Relaxed structures: P63/mmc InSe(0001) on P-3m1 La2O2S(0001)

1 cell of InSe(0001) on 1 of La2O2S(0001), with [2-1-10] along [11-20]; the film is strained by +0.4% and +0.4% in the plane and −0.2% along its normal. The learned potential PET-MAD placed the film on the substrate, for up to three pairs of terminations. DFT then relaxed up to 6 Å on each side of the interface, with the rest of the substrate held and the rest of the film rigid, and the same atoms of each slab alone.

The interface (6 In, 6 La, 6 O, 3 S and 6 Se atoms), relaxed in r2SCAN+rVV10:
27
Lattice="4.0424 0 0 -2.0212 3.5008 0 0 0 57.6" pbc="T T F"
O -0.005 2.33 6.838
La 2.015 1.164 7.406
S 4.037 0.001 9.373
La -0.007 2.331 11.33
O 2.021 1.167 11.962
O 0 2.334 13.743
La 2.021 1.167 14.377
S 0 0 16.318
La 0 2.334 18.26
O 2.021 1.167 18.894
O 0 2.334 20.674
La 2.021 1.167 21.311
S 4.042 0 23.255
La -0.002 2.334 25.201
O 2.02 1.167 25.782
Se -0.009 2.339 28.577
In 2.012 1.172 29.805
In 2.011 1.173 32.592
Se -0.01 2.34 33.848
Se 2.011 1.173 36.98
In -0.01 2.34 38.239
In -0.011 2.34 41.031
Se 2.01 1.173 42.29
Se -0.011 2.34 45.42
In 2.01 1.173 46.679
In 2.016 1.181 49.478
Se -0.005 2.346 50.738

The strained slab of P63/mmc InSe(0001) alone (6 In and 6 Se atoms), relaxed in r2SCAN+rVV10:
12
Lattice="4.0424 0 0 -2.0212 3.5008 0 0 0 35.84" pbc="T T F"
Se -0.012 2.342 6.817
In 2.008 1.176 8.079
In 2.003 1.168 10.875
Se -0.019 2.336 12.132
Se 2.003 1.169 15.265
In -0.018 2.336 16.524
In -0.019 2.336 19.316
Se 2.002 1.169 20.575
Se -0.02 2.336 23.705
In 2.002 1.169 24.964
In 2.007 1.177 27.763
Se -0.013 2.343 29.023
